Relaxed crystal structures

Ho2O3 (C2/m), relaxed in r2SCAN+rVV10:
{"group": "C2/m", "cell": {"a": 13.806, "b": 3.455, "c": 8.526, "beta": 100.1}, "sites": [["Ho", "4i", 0.1351, 0, 0.4874], ["Ho", "4i", 0.1906, 0, 0.1372], ["Ho", "4i", 0.4668, 0, 0.187], ["O", "2a", 0, 0, 0], ["O", "4i", 0.0289, 0, 0.6563], ["O", "4i", 0.2943, 0, 0.3757], ["O", "4i", 0.3253, 0, 0.0302], ["O", "4i", 0.3721, 0, 0.7173]]}

KHoO2 (R-3m), relaxed in r2SCAN+rVV10:
{"group": "R-3m", "cell": {"a": 3.42, "c": 18.452}, "sites": [["K", "3a", 0, 0, 0], ["Ho", "3b", 0, 0, 0.5], ["O", "6c", 0, 0, 0.2289]]}

Ho2O2(SO4) (C2/c), relaxed in r2SCAN+rVV10:
{"group": "C2/c", "cell": {"a": 13.223, "b": 4.119, "c": 7.935, "beta": 108}, "sites": [["Ho", "8f", 0.1717, 0.0097, 0.0848], ["S", "4e", 0, 0.4454, 0.25], ["O", "8f", 0.0006, 0.2316, 0.4011], ["O", "8f", 0.0958, 0.3531, 0.7983], ["O", "8f", 0.245, 0.48, 0.6227]]}

HoZnAsO (P4/nmm), relaxed in r2SCAN+rVV10:
{"group": "P4/nmm", "origin": 2, "cell": {"a": 3.901, "c": 8.79}, "sites": [["Ho", "2c", 0.25, 0.25, 0.3779], ["Zn", "2a", 0.75, 0.25, 0], ["As", "2c", 0.25, 0.25, 0.8169], ["O", "2b", 0.75, 0.25, 0.5]]}

HoPO4 (I41/amd), relaxed in r2SCAN+rVV10:
{"group": "I4_1/amd", "origin": 2, "cell": {"a": 6.835, "c": 5.991}, "sites": [["Ho", "4a", 0, 0.75, 0.125], ["P", "4b", 0, 0.25, 0.375], ["O", "16h", 0, 0.074, 0.2149]]}

HoZnAsO (R-3m), relaxed in r2SCAN+rVV10:
{"group": "R-3m", "cell": {"a": 3.916, "c": 30.621}, "sites": [["Ho", "6c", 0, 0, 0.378], ["Zn", "6c", 0, 0, 0.195], ["As", "6c", 0, 0, 0.11], ["O", "6c", 0, 0, 0.3061]]}
